Relaxed crystal structures

Cr3Mn2Rh (P4/mmm), relaxed in r2SCAN:
{"group": "P4/mmm", "cell": {"a": 3.034, "c": 8.913}, "sites": [["Rh", "1a", 0, 0, 0], ["Mn", "2h", 0.5, 0.5, 0.1682], ["Cr", "2g", 0, 0, 0.3338], ["Cr", "1d", 0.5, 0.5, 0.5]]}
